Relaxed crystal structures

Ag2CuAsSe4 (I-4), relaxed in r2SCAN+rVV10:
{"group": "I-4", "cell": {"a": 5.954, "c": 10.808}, "sites": [["Ag", "2a", 0, 0, 0], ["Ag", "2c", 0, 0.5, 0.25], ["Cu", "2b", 0, 0, 0.5], ["As", "2d", 0, 0.5, 0.75], ["Se", "8g", 0.2138, 0.2524, 0.622]]}

CuAu2AsSe4 (I-4), relaxed in r2SCAN+rVV10:
{"group": "I-4", "cell": {"a": 5.857, "c": 11.047}, "sites": [["Au", "2a", 0, 0, 0], ["Au", "2c", 0, 0.5, 0.25], ["Cu", "2b", 0, 0, 0.5], ["As", "2d", 0, 0.5, 0.75], ["Se", "8g", 0.2264, 0.2454, 0.621]]}

Ag2CuAsTe4 (I-4), relaxed in r2SCAN+rVV10:
{"group": "I-4", "cell": {"a": 6.288, "c": 11.815}, "sites": [["Ag", "2a", 0, 0, 0], ["Ag", "2c", 0, 0.5, 0.25], ["Cu", "2b", 0, 0, 0.5], ["As", "2d", 0, 0.5, 0.75], ["Te", "8g", 0.2277, 0.2447, 0.6185]]}

Ag2CuAsS4 (I-4), relaxed in r2SCAN+rVV10:
{"group": "I-4", "cell": {"a": 5.679, "c": 10.239}, "sites": [["Ag", "2a", 0, 0, 0], ["Ag", "2c", 0, 0.5, 0.25], ["Cu", "2b", 0, 0, 0.5], ["As", "2d", 0, 0.5, 0.75], ["S", "8g", 0.2053, 0.2567, 0.6248]]}

Ag2BiCuSe4 (I-4), relaxed in r2SCAN+rVV10:
{"group": "I-4", "cell": {"a": 6.017, "c": 11.538}, "sites": [["Ag", "2a", 0, 0, 0], ["Ag", "2c", 0, 0.5, 0.25], ["Cu", "2b", 0, 0, 0.5], ["Bi", "2d", 0, 0.5, 0.75], ["Se", "8g", 0.2414, 0.2248, 0.6119]]}

Ag2BiCuSe4 (I-4), relaxed in PBEsol:
{"group": "I-4", "cell": {"a": 5.947, "c": 11.628}, "sites": [["Ag", "2a", 0, 0, 0], ["Ag", "2c", 0, 0.5, 0.25], ["Cu", "2b", 0, 0, 0.5], ["Bi", "2d", 0, 0.5, 0.75], ["Se", "8g", 0.2466, 0.2222, 0.611]]}
